Relaxed structures: Pnma GeSe(001) on C2/c LuNbO4(010)

2 cells of GeSe(001) on 3 of LuNbO4(010), with [010] along [102]; the film is strained by −1.2% and −4.9% in the plane and +4.0% along its normal. The learned potential PET-MAD placed the film on the substrate, for up to three pairs of terminations. DFT then relaxed up to 6 Å on each side of the interface, with the rest of the substrate held and the rest of the film rigid, and the same atoms of each slab alone.

The interface (40 Ge, 24 Lu, 24 Nb, 96 O and 40 Se atoms), relaxed in r2SCAN+rVV10:
224
Lattice="5.365 5.1506 0 -9.6918 5.1506 0 0 0 60.48" pbc="T T F"
O -4.888 4.057 7.029
O 0.131 4.057 7.029
O -6.963 6.26 7.026
O -1.944 6.26 7.026
O 3.075 6.26 7.026
O -4.542 9.208 7.029
Lu -3.595 2.579 8.025
Lu 1.424 2.579 8.025
Lu -3.249 7.729 8.025
Nb -5.93 5.156 8.057
Nb -0.911 5.156 8.057
Nb 4.108 5.156 8.057
O -0.031 1.246 8.901
O -7.148 3.906 8.895
O -2.129 3.906 8.895
O 2.89 3.906 8.895
O -4.704 6.397 8.901
O 0.315 6.397 8.901
O -4.585 3.845 9.702
O 0.434 3.845 9.702
O -7.267 6.457 9.698
O -2.248 6.457 9.698
O 2.771 6.456 9.698
O -4.239 8.996 9.702
Nb -8.436 5.152 10.477
Nb -3.418 5.152 10.477
Nb 1.601 5.152 10.477
Lu -1.081 2.576 10.713
Lu -5.754 7.727 10.713
Lu -0.735 7.727 10.713
O 0.046 0.864 11.591
O -7.228 4.286 11.59
O -2.209 4.286 11.59
O 2.81 4.286 11.59
O -4.626 6.015 11.591
O 0.392 6.015 11.591
O -2.38 1.707 12.434
O -4.802 3.443 12.434
O 0.216 3.443 12.434
O -7.053 6.858 12.434
O -2.034 6.858 12.434
O -4.456 8.594 12.434
Lu -5.928 5.151 13.344
Lu -0.909 5.151 13.344
Lu 4.11 5.151 13.344
Nb -3.591 2.575 13.541
Nb 1.428 2.575 13.541
Nb -3.245 7.726 13.541
O 0.281 1.284 14.378
O -2.444 3.866 14.378
O 2.575 3.866 14.378
O -4.392 6.435 14.378
O 0.627 6.435 14.378
O -2.098 9.017 14.378
O -2.229 1.284 15.059
O -4.954 3.867 15.059
O 0.065 3.866 15.059
O -6.901 6.435 15.059
O -1.883 6.435 15.059
O -4.608 9.017 15.059
Nb -1.082 2.575 15.896
Nb -5.755 7.726 15.896
Nb -0.736 7.726 15.896
Lu -8.437 5.151 16.093
Lu -3.418 5.151 16.093
Lu 1.601 5.151 16.093
O 0.13 1.707 17.003
O -2.293 3.443 17.003
O 2.726 3.443 17.003
O -4.543 6.858 17.003
O 0.476 6.858 17.003
O -1.947 8.594 17.003
O -4.716 4.283 17.789
O 0.303 4.283 17.789
O -7.139 6.019 17.789
O -2.12 6.019 17.789
O 2.899 6.018 17.789
O -4.37 9.433 17.789
Lu -3.591 2.575 18.699
Lu 1.428 2.575 18.699
Lu -3.245 7.726 18.699
Nb -5.928 5.151 18.896
Nb -0.909 5.151 18.896
Nb 4.11 5.151 18.896
O -0.108 1.291 19.733
O -7.074 3.86 19.733
O -2.056 3.86 19.733
O 2.963 3.859 19.733
O -4.781 6.442 19.733
O 0.238 6.442 19.733
O -4.565 3.86 20.414
O 0.454 3.859 20.414
O -7.29 6.442 20.414
O -2.271 6.442 20.414
O 2.748 6.442 20.414
O -4.219 9.01 20.414
Nb -8.437 5.151 21.251
Nb -3.418 5.151 21.251
Nb 1.601 5.151 21.251
Lu -1.082 2.575 21.448
Lu -5.755 7.726 21.448
Lu -0.736 7.726 21.448
O 0.043 0.868 22.358
O -7.226 4.283 22.358
O -2.207 4.283 22.358
O 2.812 4.283 22.358
O -4.629 6.019 22.358
O 0.389 6.019 22.358
O -2.369 1.706 23.162
O 0.209 3.447 23.161
O -4.806 3.452 23.157
O -7.044 6.85 23.163
O -2.029 6.854 23.162
O -4.465 8.595 23.169
Lu -5.923 5.149 24.063
Lu -0.914 5.151 24.057
Lu 4.113 5.151 24.054
Nb -3.587 2.584 24.256
Nb 1.426 2.571 24.254
Nb -3.246 7.72 24.266
O 2.6 3.873 25.048
O 0.611 6.424 25.041
O 0.267 1.266 25.05
O -2.43 3.883 25.064
O -4.4 6.415 25.064
O -2.082 9.027 25.06
O -2.283 1.3 25.832
O -4.893 3.836 25.825
O 0.137 3.834 25.83
O -6.973 6.465 25.842
O -1.934 6.457 25.829
O -4.55 9.005 25.848
Nb -1.064 2.557 26.671
Lu -3.417 5.148 26.744
Lu 1.607 5.146 26.674
Lu -8.439 5.155 26.707
Nb -0.725 7.716 26.663
Nb -5.784 7.756 26.677
O -0.02 1.474 27.707
O -2.098 3.636 27.711
O 2.861 3.686 27.709
O 0.347 6.619 27.669
O -4.739 6.667 27.703
O -1.788 8.826 27.7
Ge -4.892 4.159 29.448
Ge -2.313 6.629 29.446
Se -6.513 5.763 30.541
Se -3.811 8.35 30.538
Se -0.316 7.338 30.791
Se -2.994 4.744 30.988
Ge -1.226 2.863 31.249
Ge 1.456 5.442 31.239
Ge -4.84 6.75 32.249
Ge -7.484 4.129 32.254
Se -2.82 1.815 32.937
Se -0.119 4.415 32.935
Se 0.543 0.807 32.969
Se 3.208 3.406 32.966
Ge -4.571 3.653 33.567
Ge -1.881 6.24 33.569
Ge 1.649 2.327 34.684
Ge 4.34 4.912 34.686
Se -2.984 4.697 35.25
Se -0.301 7.272 35.275
Se -6.36 5.692 35.418
Se -3.677 8.268 35.418
Ge -1.305 2.899 35.913
Ge 1.377 5.474 35.913
Ge -7.492 4.19 37.128
Ge -4.81 6.765 37.128
Se -2.857 1.826 37.62
Se -0.174 4.401 37.62
Se 0.53 0.833 37.801
Se 3.212 3.408 37.801
Ge -4.533 3.612 38.283
Ge -1.851 6.187 38.283
Ge 1.66 2.333 39.507
Ge 4.342 4.908 39.507
Se -2.977 4.686 39.992
Se -0.295 7.261 39.992
Se -6.36 5.692 40.175
Se -3.677 8.268 40.175
Ge -1.305 2.899 40.669
Ge 1.377 5.474 40.669
Ge -7.492 4.19 41.884
Ge -4.81 6.765 41.884
Se -2.857 1.826 42.377
Se -0.174 4.401 42.377
Se 0.53 0.833 42.557
Se 3.212 3.408 42.557
Ge -4.533 3.612 43.04
Ge -1.851 6.187 43.04
Ge 1.66 2.333 44.264
Ge 4.342 4.908 44.264
Se -2.977 4.686 44.748
Se -0.295 7.261 44.748
Se -6.36 5.692 44.931
Se -3.677 8.268 44.931
Ge -1.305 2.899 45.426
Ge 1.377 5.474 45.426
Ge -7.492 4.19 46.641
Ge -4.81 6.765 46.641
Se -2.857 1.826 47.133
Se -0.174 4.401 47.133
Se 0.53 0.833 47.313
Se 3.212 3.408 47.313
Ge -4.533 3.605 47.865
Ge -1.851 6.18 47.865
Ge 1.631 2.372 49.013
Ge 4.314 4.947 49.013
Se -2.961 4.656 49.555
Se -0.278 7.231 49.555
Se -6.348 5.726 49.709
Se -3.666 8.302 49.709
Ge -1.3 2.843 50.324
Ge 1.382 5.419 50.324
Ge -7.411 4.154 51.372
Ge -4.729 6.729 51.372
Se 0.545 0.862 51.992
Se -3.001 1.913 51.984
Se 3.228 3.437 51.992
Se -0.319 4.488 51.984
Ge 1.18 2.899 53.348
Ge 3.863 5.474 53.348

The strained slab of Pnma GeSe(001) alone (40 Ge and 40 Se atoms), relaxed in r2SCAN+rVV10:
80
Lattice="5.365 5.1506 0 -9.6918 5.1506 0 0 0 38.4" pbc="T T F"
Ge -4.999 4.171 7.177
Ge -2.316 6.746 7.176
Se -6.508 5.781 8.513
Se -3.825 8.356 8.512
Se -2.967 4.732 8.563
Se -0.285 7.307 8.563
Ge -1.209 2.85 9.127
Ge 1.474 5.424 9.125
Ge -7.481 4.127 10.191
Ge -4.798 6.702 10.19
Se -2.815 1.833 10.803
Se -0.131 4.41 10.803
Se 0.548 0.792 10.913
Se 3.23 3.367 10.914
Ge -4.554 3.658 11.454
Ge -1.873 6.233 11.455
Ge 1.657 2.316 12.624
Ge 4.34 4.891 12.624
Se -2.97 4.694 13.155
Se -0.287 7.269 13.154
Se -6.357 5.682 13.352
Se -3.675 8.257 13.352
Ge -1.303 2.889 13.847
Ge 1.38 5.464 13.847
Ge -7.49 4.18 15.062
Ge -4.807 6.755 15.062
Se -2.854 1.815 15.554
Se -0.172 4.391 15.554
Se 0.533 0.823 15.734
Se 3.215 3.398 15.734
Ge -4.531 3.601 16.217
Ge -1.848 6.177 16.217
Ge 1.663 2.323 17.441
Ge 4.345 4.898 17.441
Se -2.974 4.676 17.926
Se -0.292 7.251 17.926
Se -6.357 5.682 18.108
Se -3.675 8.257 18.108
Ge -1.303 2.889 18.603
Ge 1.38 5.464 18.603
Ge -7.49 4.18 19.818
Ge -4.807 6.755 19.818
Se -2.854 1.815 20.311
Se -0.172 4.391 20.311
Se 0.533 0.823 20.491
Se 3.215 3.398 20.491
Ge -4.531 3.601 20.973
Ge -1.848 6.177 20.973
Ge 1.663 2.323 22.197
Ge 4.345 4.898 22.197
Se -2.974 4.676 22.682
Se -0.292 7.251 22.682
Se -6.357 5.682 22.865
Se -3.675 8.257 22.865
Ge -1.303 2.889 23.359
Ge 1.38 5.464 23.359
Ge -7.49 4.18 24.574
Ge -4.807 6.755 24.574
Se -2.854 1.815 25.067
Se -0.172 4.391 25.067
Se 0.533 0.823 25.247
Se 3.215 3.398 25.247
Ge -4.53 3.595 25.799
Ge -1.848 6.17 25.799
Ge 1.634 2.362 26.947
Ge 4.317 4.937 26.947
Se -2.958 4.646 27.489
Se -0.276 7.221 27.489
Se -6.346 5.716 27.643
Se -3.663 8.291 27.643
Ge -1.298 2.833 28.258
Ge 1.385 5.409 28.258
Ge -7.409 4.143 29.306
Ge -4.726 6.719 29.306
Se 0.548 0.852 29.926
Se -2.999 1.903 29.918
Se 3.23 3.427 29.926
Se -0.316 4.478 29.918
Ge 1.183 2.888 31.282
Ge 3.865 5.463 31.282
